Relaxed structures from a DFT study of an adlayer of SiF on Si-terminated TiSi(210) (axes b < c < a)

They can include metastable forms and reference structures, such as a clean host or a free molecule. Learned potentials proposed many of the starting structures, and made any amorphous part.

A slab (F13Si45Ti32), relaxed in rev-vdW-DF2 with the first 36 atoms held:
90
Lattice="10.9641 0 0 -4.5495 8.8918 0 0 0 25" pbc="T T F"
Si -0.157 1.901 6
Si 4.657 3.206 6
Si -2.432 6.347 6
Si 2.382 7.652 6
Ti 2.087 3.151 6.142
Ti 6.984 4.295 6.142
Ti -0.188 7.597 6.142
Ti 4.709 8.741 6.142
Ti 1.447 0.019 6.636
Ti 6.344 1.162 6.636
Ti -0.828 4.465 6.636
Ti 4.069 5.608 6.636
Si 3.774 1.107 6.778
Si 8.588 2.413 6.778
Si 1.499 5.553 6.778
Si 6.313 6.859 6.778
Si 8.401 0.67 8.426
Si 2.251 1.975 8.426
Si 6.126 5.116 8.426
Si -0.024 6.421 8.426
Ti -0.319 1.92 8.568
Ti 4.578 3.064 8.568
Ti -2.594 6.366 8.568
Ti 2.303 7.51 8.568
Ti 7.73 3.234 9.062
Ti 1.663 4.377 9.062
Ti 5.455 7.68 9.062
Ti -0.612 8.823 9.062
Si 6.182 1.181 9.204
Si -0.907 4.322 9.204
Si 3.907 5.627 9.204
Si -3.182 8.768 9.204
Si -0.155 0.744 10.852
Si 3.72 3.885 10.852
Si -2.43 5.19 10.852
Si 1.445 8.331 10.852
Ti 8.239 0.696 10.994
Ti 2.167 1.84 10.986
Ti 5.955 5.115 11.019
Ti -0.105 6.274 10.997
Ti -0.76 3.15 11.483
Ti 3.041 6.443 11.491
Ti -3.026 7.584 11.512
Ti 5.329 1.992 11.572
Si 7.643 3.104 11.634
Si 1.501 4.4 11.623
Si 5.374 7.53 11.586
Si -0.767 8.842 11.588
Si 1.275 2.667 13.227
Si -0.943 7.149 13.24
Si 3.858 8.352 13.216
Ti -0.259 0.561 13.429
Ti 3.55 3.873 13.372
Si 6.153 3.9 13.364
Ti 1.282 8.415 13.487
Ti -2.486 5.091 13.656
Ti 2.92 0.819 13.801
Ti 7.937 1.887 13.872
Ti 5.497 6.378 13.879
Ti 0.639 5.172 14
Si 2.939 6.266 14.042
Si -0.885 3.179 14.074
Si -3.175 7.598 14.089
Si 5.216 1.877 14.408
Si 2.664 2.848 15.505
Si 1.184 0.905 15.636
Si 4.464 4.757 15.635
Si 7.358 0.141 15.663
Si 6.951 5.715 15.72
Si 1.282 6.935 15.689
Si 9.796 1.487 15.763
Si 7.924 3.531 15.792
Si -1.075 6.194 15.784
Si -0.673 8.558 15.756
Si 4.683 7.628 15.887
Si 0.467 3.454 16.139
Si 5.751 3.024 16.511
F 3.659 5.375 16.925
F 3.206 2.644 17.049
F 1.299 0.182 17.078
F 6.835 0.684 17.104
F 4.199 0.206 17.238
F 8.784 3.61 17.175
F 7.182 6.161 17.241
F 9.579 1.208 17.346
F 1.564 6.84 17.27
F -1.161 5.867 17.358
F 5.054 7.516 17.441
F 0.479 3.778 17.705
F 5.692 2.804 18.088

A slab (F13Si45Ti32), relaxed in rev-vdW-DF2 with the first 36 atoms held:
90
Lattice="10.9641 0 0 -4.5495 8.8918 0 0 0 25" pbc="T T F"
Si -0.157 1.901 6
Si 4.657 3.206 6
Si -2.432 6.347 6
Si 2.382 7.652 6
Ti 2.087 3.151 6.142
Ti 6.984 4.295 6.142
Ti -0.188 7.597 6.142
Ti 4.709 8.741 6.142
Ti 1.447 0.019 6.636
Ti 6.344 1.162 6.636
Ti -0.828 4.465 6.636
Ti 4.069 5.608 6.636
Si 3.774 1.107 6.778
Si 8.588 2.413 6.778
Si 1.499 5.553 6.778
Si 6.313 6.859 6.778
Si 8.401 0.67 8.426
Si 2.251 1.975 8.426
Si 6.126 5.116 8.426
Si -0.024 6.421 8.426
Ti -0.319 1.92 8.568
Ti 4.578 3.064 8.568
Ti -2.594 6.366 8.568
Ti 2.303 7.51 8.568
Ti 7.73 3.234 9.062
Ti 1.663 4.377 9.062
Ti 5.455 7.68 9.062
Ti -0.612 8.823 9.062
Si 6.182 1.181 9.204
Si -0.907 4.322 9.204
Si 3.907 5.627 9.204
Si -3.182 8.768 9.204
Si -0.155 0.744 10.852
Si 3.72 3.885 10.852
Si -2.43 5.19 10.852
Si 1.445 8.331 10.852
Ti 8.239 0.696 10.994
Ti 2.167 1.839 10.987
Ti 5.955 5.115 11.019
Ti -0.105 6.274 10.996
Ti -0.76 3.15 11.483
Ti 3.041 6.443 11.491
Ti -3.026 7.583 11.512
Ti 5.329 1.992 11.572
Si 7.643 3.104 11.634
Si 1.501 4.4 11.623
Si 5.374 7.53 11.585
Si -0.767 8.841 11.588
Si 1.275 2.667 13.227
Si -0.943 7.149 13.24
Si 3.858 8.352 13.216
Ti -0.259 0.56 13.429
Ti 3.55 3.873 13.372
Si 6.153 3.899 13.365
Ti 1.282 8.415 13.487
Ti -2.486 5.091 13.656
Ti 2.92 0.82 13.8
Ti 7.936 1.887 13.872
Ti 5.497 6.378 13.878
Ti 0.638 5.172 14
Si 2.939 6.266 14.041
Si -0.885 3.179 14.075
Si -3.175 7.599 14.089
Si 5.215 1.877 14.408
Si 2.664 2.848 15.505
Si 1.183 0.907 15.636
Si 4.464 4.758 15.635
Si 7.359 0.141 15.663
Si 6.954 5.718 15.718
Si 1.281 6.935 15.689
Si 9.795 1.486 15.763
Si 7.923 3.532 15.792
Si -1.075 6.196 15.785
Si -0.673 8.559 15.754
Si 4.685 7.63 15.886
Si 0.467 3.455 16.139
Si 5.75 3.024 16.512
F 3.66 5.378 16.924
F 3.204 2.646 17.05
F 1.299 0.182 17.078
F 6.835 0.684 17.104
F 4.199 0.208 17.236
F 8.785 3.611 17.174
F 7.183 6.16 17.242
F 9.579 1.21 17.347
F 1.565 6.841 17.27
F -1.159 5.87 17.359
F 5.056 7.517 17.44
F 0.481 3.781 17.704
F 5.691 2.804 18.088

A slab (F13Si45Ti32), relaxed in rev-vdW-DF2 with the first 36 atoms held:
90
Lattice="10.9641 0 0 -4.5495 8.8918 0 0 0 25" pbc="T T F"
Si -0.157 1.901 6
Si 4.657 3.206 6
Si -2.432 6.347 6
Si 2.382 7.652 6
Ti 2.087 3.151 6.142
Ti 6.984 4.295 6.142
Ti -0.188 7.597 6.142
Ti 4.709 8.741 6.142
Ti 1.447 0.019 6.636
Ti 6.344 1.162 6.636
Ti -0.828 4.465 6.636
Ti 4.069 5.608 6.636
Si 3.774 1.107 6.778
Si 8.588 2.413 6.778
Si 1.499 5.553 6.778
Si 6.313 6.859 6.778
Si 8.401 0.67 8.426
Si 2.251 1.975 8.426
Si 6.126 5.116 8.426
Si -0.024 6.421 8.426
Ti -0.319 1.92 8.568
Ti 4.578 3.064 8.568
Ti -2.594 6.366 8.568
Ti 2.303 7.51 8.568
Ti 7.73 3.234 9.062
Ti 1.663 4.377 9.062
Ti 5.455 7.68 9.062
Ti -0.612 8.823 9.062
Si 6.182 1.181 9.204
Si -0.907 4.322 9.204
Si 3.907 5.627 9.204
Si -3.182 8.768 9.204
Si -0.155 0.744 10.852
Si 3.72 3.885 10.852
Si -2.43 5.19 10.852
Si 1.445 8.331 10.852
Ti 8.238 0.707 10.985
Ti 2.157 1.836 10.996
Ti 5.959 5.122 11.017
Ti -0.094 6.269 10.986
Ti 5.327 1.998 11.497
Ti 3.028 6.428 11.528
Ti -3.016 7.601 11.492
Ti -0.76 3.144 11.572
Si 7.644 3.119 11.643
Si 1.491 4.379 11.632
Si 5.371 7.541 11.58
Si -0.766 8.837 11.604
Si -0.991 7.097 13.217
Si 3.847 8.369 13.204
Si 1.296 2.651 13.308
Ti -0.249 0.55 13.378
Ti 3.548 3.861 13.363
Si 6.105 3.922 13.357
Ti 1.249 8.318 13.475
Ti -2.577 5.035 13.703
Ti 5.523 6.38 13.818
Ti 2.955 0.789 13.895
Ti 7.843 1.873 13.87
Ti 0.679 5.193 13.962
Si 5.244 1.849 14.084
Si 3.009 6.28 14.122
Si -3.186 7.582 14.081
Si -0.902 3.119 14.299
Si 7.071 0.169 15.639
Si 9.423 0.698 15.563
Si 1.046 0.929 15.621
Si 2.431 4.334 15.679
Si -1.213 5.953 15.719
Si 1.069 6.936 15.684
Si 7.874 3.414 15.79
Si 6.675 5.509 15.79
Si 3.576 2.279 15.932
Si 4.398 7.256 15.946
Si -1.009 8.326 15.87
Si 0.538 3.118 16.288
Si 5.539 3.416 16.618
F -3.414 8.843 16.935
F 3.081 5.019 17.018
F 6.556 0.713 17.084
F 9.603 1.073 17.14
F 7.128 6.138 17.205
F 8.488 3.347 17.276
F -1.18 5.509 17.268
F 1.382 6.876 17.265
F -0.716 8.616 17.427
F 3.043 2.088 17.48
F 4.518 7.012 17.526
F 0.196 3.411 17.815
F 5.664 3.487 18.209

A slab (F14Si46Ti32), relaxed in rev-vdW-DF2 with the first 36 atoms held:
92
Lattice="10.9641 0 0 -4.5495 8.8918 0 0 0 25" pbc="T T F"
Si -0.157 1.901 6
Si 4.657 3.206 6
Si -2.432 6.347 6
Si 2.382 7.652 6
Ti 2.087 3.151 6.142
Ti 6.984 4.295 6.142
Ti -0.188 7.597 6.142
Ti 4.709 8.741 6.142
Ti 1.447 0.019 6.636
Ti 6.344 1.162 6.636
Ti -0.828 4.465 6.636
Ti 4.069 5.608 6.636
Si 3.774 1.107 6.778
Si 8.588 2.413 6.778
Si 1.499 5.553 6.778
Si 6.313 6.859 6.778
Si 8.401 0.67 8.426
Si 2.251 1.975 8.426
Si 6.126 5.116 8.426
Si -0.024 6.421 8.426
Ti -0.319 1.92 8.568
Ti 4.578 3.064 8.568
Ti -2.594 6.366 8.568
Ti 2.303 7.51 8.568
Ti 7.73 3.234 9.062
Ti 1.663 4.377 9.062
Ti 5.455 7.68 9.062
Ti -0.612 8.823 9.062
Si 6.182 1.181 9.204
Si -0.907 4.322 9.204
Si 3.907 5.627 9.204
Si -3.182 8.768 9.204
Si -0.155 0.744 10.852
Si 3.72 3.885 10.852
Si -2.43 5.19 10.852
Si 1.445 8.331 10.852
Ti 8.233 0.677 11.012
Ti 2.171 1.846 10.956
Ti 5.959 5.123 11.012
Ti -0.104 6.291 10.956
Ti 5.321 1.998 11.53
Ti -0.765 3.143 11.532
Ti 3.046 6.444 11.53
Ti -3.04 7.589 11.533
Si 7.653 3.089 11.618
Si 1.489 4.412 11.582
Si 5.378 7.535 11.619
Si -0.786 8.858 11.582
Si 1.279 2.677 13.165
Si -0.996 7.122 13.165
Si 6.095 3.837 13.301
Si 3.82 8.283 13.302
Ti 3.493 3.918 13.36
Ti 1.218 8.363 13.358
Ti 10.646 0.511 13.73
Ti 8.372 4.957 13.729
Ti 2.862 0.824 13.84
Ti 7.88 1.844 13.832
Ti 0.588 5.27 13.841
Ti 5.605 6.289 13.833
Si 5.212 1.841 14.242
Si -0.803 3.108 14.175
Si 2.937 6.288 14.246
Si -3.079 7.554 14.176
Si 6.817 0.124 15.553
Si 3.01 2.624 15.582
Si 4.545 4.567 15.557
Si 0.732 7.073 15.582
Si 0.917 1.521 15.663
Si -1.357 5.964 15.663
Si 9.064 0.852 15.784
Si 8.046 3.299 15.84
Si 6.791 5.299 15.784
Si 5.769 7.745 15.84
Si 1.04 4.006 15.885
Si -1.241 8.45 15.885
Si 5.892 2.841 16.661
Si 3.612 7.289 16.657
F 6.093 0.927 16.98
F 9.132 3.461 17.035
F 3.822 5.366 16.981
F 6.851 7.909 17.038
F 3.464 2.365 17.146
F 1.185 6.816 17.146
F 0.828 1.392 17.27
F -1.445 5.836 17.27
F 9.15 1.077 17.389
F 6.878 5.524 17.389
F 0.83 4.212 17.46
F -1.454 8.655 17.46
F 5.755 3.055 18.239
F 3.477 7.498 18.236

A slab (F14Si46Ti32), relaxed in rev-vdW-DF2 with the first 36 atoms held:
92
Lattice="10.9641 0 0 -4.5495 8.8918 0 0 0 25" pbc="T T F"
Si -0.157 1.901 6
Si 4.657 3.206 6
Si -2.432 6.347 6
Si 2.382 7.652 6
Ti 2.087 3.151 6.142
Ti 6.984 4.295 6.142
Ti -0.188 7.597 6.142
Ti 4.709 8.741 6.142
Ti 1.447 0.019 6.636
Ti 6.344 1.162 6.636
Ti -0.828 4.465 6.636
Ti 4.069 5.608 6.636
Si 3.774 1.107 6.778
Si 8.588 2.413 6.778
Si 1.499 5.553 6.778
Si 6.313 6.859 6.778
Si 8.401 0.67 8.426
Si 2.251 1.975 8.426
Si 6.126 5.116 8.426
Si -0.024 6.421 8.426
Ti -0.319 1.92 8.568
Ti 4.578 3.064 8.568
Ti -2.594 6.366 8.568
Ti 2.303 7.51 8.568
Ti 7.73 3.234 9.062
Ti 1.663 4.377 9.062
Ti 5.455 7.68 9.062
Ti -0.612 8.823 9.062
Si 6.182 1.181 9.204
Si -0.907 4.322 9.204
Si 3.907 5.627 9.204
Si -3.182 8.768 9.204
Si -0.155 0.744 10.852
Si 3.72 3.885 10.852
Si -2.43 5.19 10.852
Si 1.445 8.331 10.852
Ti 8.241 0.666 11.003
Ti 2.163 1.834 10.961
Ti 5.955 5.128 10.971
Ti -0.116 6.302 11
Ti 5.338 2.031 11.443
Ti -0.748 3.14 11.54
Ti 3.027 6.422 11.535
Si 7.663 3.11 11.563
Si 1.482 4.398 11.596
Si 5.366 7.51 11.625
Ti -3.037 7.596 11.556
Si -0.772 8.889 11.669
Si 1.318 2.655 13.211
Si 6.151 3.915 13.226
Si -0.99 7.171 13.274
Si 3.856 8.299 13.279
Ti 3.498 3.875 13.377
Ti 10.678 0.554 13.464
Ti 1.3 8.447 13.499
Ti -2.517 4.937 13.641
Ti 7.837 1.841 13.672
Ti 0.531 5.235 13.856
Ti 5.509 6.28 13.948
Si 5.214 1.938 13.95
Ti 2.871 0.774 14.132
Si -0.832 3.014 14.184
Si 2.851 6.272 14.24
Si -3.211 7.505 14.191
Si 4.669 4.323 15.528
Si 0.685 1.528 15.612
Si 0.721 7.08 15.612
Si 5.621 8.174 15.633
Si 6.921 5.298 15.746
Si -1.297 5.804 15.734
Si 7.818 0.403 15.754
Si 7.972 3.071 15.792
Si 2.89 2.559 15.866
Si 1.112 4.057 15.918
Si 4.868 0.668 16.027
Si -1.762 8.1 16.112
Si 3.717 6.979 16.383
Si 5.864 2.764 16.81
F 3.889 5.219 16.905
F 9.089 2.978 16.963
F 1.353 6.802 17.099
F 6.253 8.089 17.119
F 0.347 1.545 17.192
F 7.598 0.793 17.343
F -1.294 5.369 17.288
F 7.028 5.683 17.305
F 3.111 2.399 17.482
F 0.956 4.279 17.497
F 4.827 0.18 17.604
F -2.235 8.262 17.625
F 3.807 7.277 17.957
F 5.812 3.083 18.375

A slab (F14Si46Ti32), relaxed in rev-vdW-DF2 with the first 36 atoms held:
92
Lattice="10.9641 0 0 -4.5495 8.8918 0 0 0 25" pbc="T T F"
Si -0.157 1.901 6
Si 4.657 3.206 6
Si -2.432 6.347 6
Si 2.382 7.652 6
Ti 2.087 3.151 6.142
Ti 6.984 4.295 6.142
Ti -0.188 7.597 6.142
Ti 4.709 8.741 6.142
Ti 1.447 0.019 6.636
Ti 6.344 1.162 6.636
Ti -0.828 4.465 6.636
Ti 4.069 5.608 6.636
Si 3.774 1.107 6.778
Si 8.588 2.413 6.778
Si 1.499 5.553 6.778
Si 6.313 6.859 6.778
Si 8.401 0.67 8.426
Si 2.251 1.975 8.426
Si 6.126 5.116 8.426
Si -0.024 6.421 8.426
Ti -0.319 1.92 8.568
Ti 4.578 3.064 8.568
Ti -2.594 6.366 8.568
Ti 2.303 7.51 8.568
Ti 7.73 3.234 9.062
Ti 1.663 4.377 9.062
Ti 5.455 7.68 9.062
Ti -0.612 8.823 9.062
Si 6.182 1.181 9.204
Si -0.907 4.322 9.204
Si 3.907 5.627 9.204
Si -3.182 8.768 9.204
Si -0.155 0.744 10.852
Si 3.72 3.885 10.852
Si -2.43 5.19 10.852
Si 1.445 8.331 10.852
Ti 8.238 0.697 11.007
Ti 2.15 1.834 11.009
Ti 5.96 5.128 11.034
Ti -0.087 6.267 10.987
Ti 5.323 2.008 11.495
Ti 3.037 6.436 11.504
Ti -3.019 7.59 11.485
Ti -0.754 3.15 11.558
Si 7.636 3.128 11.627
Si 1.508 4.364 11.615
Si 5.376 7.536 11.603
Si -0.771 8.851 11.605
Si -0.97 7.126 13.207
Si 3.855 8.34 13.249
Si 1.279 2.678 13.338
Ti -0.265 0.564 13.386
Ti 3.536 3.881 13.444
Si 6.127 3.965 13.406
Ti 1.269 8.328 13.408
Ti -2.478 5.006 13.57
Ti 7.867 1.868 13.789
Ti 0.752 5.319 13.832
Ti 2.961 0.792 13.924
Ti 5.605 6.426 13.908
Si 5.261 1.863 14.054
Si 3.115 6.274 14.144
Si -3.149 7.624 14.059
Si -0.886 3.107 14.367
Si 9.349 0.369 15.534
Si 6.866 0.449 15.582
Si -0.949 5.915 15.624
Si 1.025 0.865 15.657
Si 2.156 4.277 15.75
Si 7.338 5.825 15.715
Si 1.476 7.016 15.743
Si 7.59 3.336 15.8
Si -1.073 8.256 15.913
Si 3.637 2.39 15.959
Si 0.361 2.945 16.468
Si 3.685 7.441 16.689
F -3.519 8.726 16.936
F 6.286 0.905 17.034
F 9.591 1.032 17.028
Si 5.499 3.472 16.983
F -0.74 5.089 17.014
Si 5.227 5.8 17.088
F 8.485 3.272 17.157
F 2.611 4.907 17.221
F -3.028 6.194 17.198
F 1.015 6.972 17.314
F 2.999 2.092 17.455
F -0.922 8.576 17.472
F 0.163 2.981 18.047
F 3.44 7.976 18.192
F 5.746 3.057 18.513
F 5.768 6.258 18.532

A slab (F16Si48Ti32), relaxed in rev-vdW-DF2 with the first 36 atoms held:
96
Lattice="10.9641 0 0 -4.5495 8.8918 0 0 0 25" pbc="T T F"
Si -0.157 1.901 6
Si 4.657 3.206 6
Si -2.432 6.347 6
Si 2.382 7.652 6
Ti 2.087 3.151 6.142
Ti 6.984 4.295 6.142
Ti -0.188 7.597 6.142
Ti 4.709 8.741 6.142
Ti 1.447 0.019 6.636
Ti 6.344 1.162 6.636
Ti -0.828 4.465 6.636
Ti 4.069 5.608 6.636
Si 3.774 1.107 6.778
Si 8.588 2.413 6.778
Si 1.499 5.553 6.778
Si 6.313 6.859 6.778
Si 8.401 0.67 8.426
Si 2.251 1.975 8.426
Si 6.126 5.116 8.426
Si -0.024 6.421 8.426
Ti -0.319 1.92 8.568
Ti 4.578 3.064 8.568
Ti -2.594 6.366 8.568
Ti 2.303 7.51 8.568
Ti 7.73 3.234 9.062
Ti 1.663 4.377 9.062
Ti 5.455 7.68 9.062
Ti -0.612 8.823 9.062
Si 6.182 1.181 9.204
Si -0.907 4.322 9.204
Si 3.907 5.627 9.204
Si -3.182 8.768 9.204
Si -0.155 0.744 10.852
Si 3.72 3.885 10.852
Si -2.43 5.19 10.852
Si 1.445 8.331 10.852
Ti 8.237 0.685 11.017
Ti 2.175 1.817 10.975
Ti 5.951 5.144 11.012
Ti -0.104 6.28 10.977
Ti 5.31 1.994 11.505
Ti -0.764 3.136 11.464
Ti 3.046 6.444 11.519
Ti -3.027 7.601 11.525
Si 7.623 3.111 11.562
Si 1.504 4.376 11.561
Si 5.369 7.547 11.65
Si -0.771 8.854 11.634
Si 1.276 2.643 13.183
Si -0.982 7.13 13.217
Si 6.112 3.876 13.284
Si 3.871 8.36 13.368
Ti 3.466 3.917 13.466
Ti -2.526 5 13.482
Ti 1.304 8.373 13.46
Ti -0.224 0.558 13.61
Ti 7.847 1.931 13.714
Ti 0.661 5.245 13.743
Ti 5.557 6.274 13.899
Ti 2.912 0.775 13.972
Si -0.899 3.141 14.04
Si 5.252 1.851 14.173
Si 2.948 6.332 14.157
Si -3.156 7.497 14.199
Si 9.34 1.269 15.619
Si 1.459 3.945 15.644
Si -1.118 5.536 15.581
Si 0.766 7.11 15.633
Si 4.716 4.68 15.726
Si 7.172 4.738 15.708
Si 1.239 1.63 15.759
Si 6.909 0.915 15.927
Si 5.477 7.751 15.916
Si 3.708 2.462 15.957
Si -1.476 8.017 15.951
F 9.768 2.047 16.973
F -0.988 4.84 17.041
F 1.794 4.646 17.076
F 7.447 5.602 17.083
F 6.547 7.87 17.125
F 4.293 5.253 17.209
F 1.205 1.208 17.331
Si 6.67 2.893 17.259
Si 3.639 8.278 17.34
F -1.791 7.996 17.522
Si 1.571 7.301 17.861
F 7.933 3.023 18.283
Si 3.162 2.461 18.544
F 0.854 8.62 18.459
F 8.722 0.107 18.678
F 1.433 6.238 19.032
F 1.846 3.152 19.096
Si 5.257 3.329 19.145
F 3.189 1 19.161
F 5.351 4.833 19.662
F 5.831 2.399 20.311
